Relaxed structures: P-3m1 MgO2H2(0001) on R-3m B6P(01-12)

4 cells of MgO2H2(0001) on 1 of B6P(01-12), with [1-100] along [01-1-1]; the film is strained by −3.1% and −4.3% in the plane and +1.5% along its normal. The learned potential PET-MAD placed the film on the substrate, for up to three pairs of terminations. DFT then relaxed up to 6 Å on each side of the interface, with the rest of the substrate held and the rest of the film rigid, and the same atoms of each slab alone.

The interface (60 B, 32 H, 16 Mg, 32 O and 10 P atoms), relaxed in r2SCAN+rVV10:
150
Lattice="5.2341 0 0 0 5.9723 0 0 0 51.2" pbc="T T F"
B 3.919 2.99 6.537
B 0.073 2.178 6.65
B 0.073 3.8 6.654
P 2.77 0.001 6.899
B 3.846 1.516 7.408
B 3.847 4.459 7.412
B 1.209 2.989 7.738
B 2.893 2.987 7.906
B 0.225 1.544 8.224
B 0.223 4.431 8.227
P 1.273 0.001 8.547
B 3.979 2.048 9.114
B 3.976 3.923 9.117
B 0.233 2.986 9.24
B 2.067 0.001 10.273
B 3.546 0.944 10.375
B 3.545 5.028 10.375
P 1.085 2.984 10.957
B 2.08 1.395 11.308
B 2.08 4.577 11.308
B 4.621 0 11.593
B 1.106 0 11.793
B 3.647 1.395 12.077
B 3.647 4.577 12.077
P 4.639 2.986 12.43
B 2.176 0.937 13.014
B 2.176 5.035 13.014
B 3.671 0 13.126
B 0.229 2.986 14.151
B 1.724 2.049 14.262
B 1.724 3.924 14.262
P 4.496 0 14.847
B 0.253 1.591 15.2
B 0.253 4.381 15.2
B 2.794 2.986 15.484
B 4.513 2.986 15.684
B 1.82 1.591 15.968
B 1.82 4.381 15.968
P 2.812 0 16.321
B 0.349 2.049 16.905
B 0.349 3.924 16.905
B 1.845 2.986 17.017
B 3.636 0 18.042
B 5.131 0.937 18.154
B 5.131 5.035 18.154
P 2.669 2.986 18.738
B 3.66 1.395 19.091
B 3.66 4.577 19.091
B 0.967 0 19.375
B 2.686 0 19.575
B 5.227 1.395 19.859
B 5.227 4.577 19.859
P 0.99 2.986 20.211
B 3.758 0.937 20.797
B 3.758 5.035 20.798
B 0.014 0 20.903
B 1.83 2.986 21.92
B 3.31 2.048 22.062
B 3.31 3.924 22.062
P 0.783 0 22.638
B 1.83 1.548 22.949
B 1.83 4.425 22.949
B 4.386 2.986 23.279
B 0.846 2.987 23.411
B 3.434 1.522 23.787
B 3.434 4.451 23.787
P 4.532 0 24.286
B 1.975 2.191 24.525
B 1.975 3.783 24.527
B 3.347 2.986 24.674
H 0.229 0.024 26.695
H 2.859 1.533 26.705
H 0.412 3.113 26.707
H 2.969 4.545 26.72
O 0.305 0.054 27.649
O 2.917 1.559 27.656
O 0.318 3.062 27.657
O 2.935 4.537 27.673
Mg 2.041 0.061 28.697
Mg 4.667 1.553 28.68
Mg 2.05 3.048 28.747
Mg 4.672 4.548 28.74
O 3.783 0.073 29.786
O 1.163 1.548 29.781
O 3.799 3.041 29.785
O 1.177 4.548 29.8
H 3.644 0.138 30.733
H 1.052 1.465 30.731
H 3.938 2.941 30.729
H 1.274 4.678 30.746
H 0.128 0.008 31.382
H 2.788 1.64 31.378
H 0.415 3.139 31.381
H 2.998 4.44 31.378
O 0.284 0.065 32.328
O 2.901 1.558 32.328
O 0.284 3.051 32.328
O 2.901 4.544 32.328
Mg 2.023 0.065 33.395
Mg 4.64 1.558 33.395
Mg 2.023 3.051 33.395
Mg 4.64 4.544 33.395
O 3.764 0.064 34.461
O 1.147 1.557 34.461
O 3.764 3.05 34.461
O 1.147 4.543 34.461
H 3.768 0.063 35.424
H 1.151 1.556 35.424
H 3.768 3.049 35.424
H 1.151 4.542 35.424
H 0.273 0.064 36.006
H 2.89 1.557 36.006
H 0.273 3.05 36.006
H 2.89 4.543 36.006
O 0.284 0.065 36.969
O 2.901 1.558 36.969
O 0.284 3.051 36.969
O 2.901 4.544 36.969
Mg 2.023 0.065 38.036
Mg 4.64 1.558 38.036
Mg 2.023 3.051 38.036
Mg 4.64 4.544 38.036
O 3.764 0.064 39.103
O 1.147 1.557 39.103
O 3.764 3.05 39.103
O 1.147 4.543 39.103
H 3.768 0.063 40.066
H 1.151 1.556 40.066
H 3.768 3.049 40.066
H 1.151 4.542 40.066
H 0.273 0.063 40.689
H 2.89 1.556 40.689
H 0.273 3.049 40.689
H 2.89 4.542 40.689
O 0.279 0.062 41.647
O 2.896 1.555 41.647
O 0.279 3.048 41.647
O 2.896 4.542 41.647
Mg 2.019 0.063 42.72
Mg 4.636 1.556 42.72
Mg 2.019 3.049 42.72
Mg 4.636 4.542 42.72
O 3.758 0.062 43.774
O 1.141 1.555 43.774
O 3.758 3.048 43.774
O 1.141 4.542 43.774
H 3.758 0.057 44.726
H 1.141 1.55 44.726
H 3.758 3.043 44.726
H 1.141 4.537 44.726

The strained slab of P-3m1 MgO2H2(0001) alone (32 H, 16 Mg and 32 O atoms), relaxed in r2SCAN+rVV10:
80
Lattice="5.2341 0 0 0 5.9723 0 0 0 32" pbc="T T F"
H 0.337 0.043 7.008
H 2.88 1.488 6.987
H 0.203 3.061 6.976
H 2.91 4.617 6.993
O 2.899 1.545 7.939
O 0.268 3.057 7.927
O 2.905 4.565 7.945
O 0.298 0.063 7.96
Mg 2.028 0.068 9.047
Mg 4.638 1.56 8.995
Mg 2.018 3.055 8.955
Mg 4.64 4.546 9.014
O 3.773 0.07 10.091
O 1.144 1.576 10.069
O 3.752 3.05 10.063
O 1.148 4.533 10.076
H 3.946 0.106 11.035
H 1.112 1.695 11.021
H 3.591 3.033 11.009
H 1.185 4.39 11.025
H 0.422 0.033 11.671
H 2.851 1.458 11.665
H 0.082 3.07 11.677
H 2.917 4.662 11.666
O 0.267 0.068 12.618
O 2.884 1.561 12.618
O 0.267 3.054 12.618
O 2.884 4.547 12.618
Mg 2.006 0.068 13.685
Mg 4.623 1.561 13.685
Mg 2.006 3.054 13.685
Mg 4.623 4.547 13.685
O 3.746 0.067 14.752
O 1.129 1.56 14.752
O 3.746 3.054 14.752
O 1.129 4.547 14.752
H 3.75 0.066 15.715
H 1.133 1.559 15.715
H 3.75 3.052 15.715
H 1.133 4.545 15.715
H 0.256 0.067 16.297
H 2.873 1.56 16.297
H 0.256 3.053 16.297
H 2.873 4.546 16.297
O 0.267 0.068 17.26
O 2.884 1.561 17.26
O 0.267 3.054 17.26
O 2.884 4.547 17.26
Mg 2.006 0.068 18.327
Mg 4.623 1.561 18.327
Mg 2.006 3.054 18.327
Mg 4.623 4.547 18.327
O 3.746 0.067 19.393
O 1.129 1.56 19.393
O 3.746 3.054 19.393
O 1.129 4.547 19.393
H 3.75 0.066 20.356
H 1.133 1.559 20.356
H 3.75 3.052 20.356
H 1.133 4.545 20.356
H 0.255 0.066 20.98
H 2.872 1.56 20.98
H 0.255 3.053 20.98
H 2.872 4.546 20.98
O 0.261 0.066 21.937
O 2.878 1.559 21.937
O 0.261 3.052 21.937
O 2.878 4.545 21.937
Mg 2.002 0.066 23.011
Mg 4.619 1.559 23.011
Mg 2.002 3.052 23.011
Mg 4.619 4.545 23.011
O 3.741 0.066 24.064
O 1.124 1.558 24.064
O 3.741 3.052 24.064
O 1.124 4.545 24.064
H 3.74 0.06 25.017
H 1.123 1.554 25.017
H 3.74 3.047 25.017
H 1.123 4.54 25.017
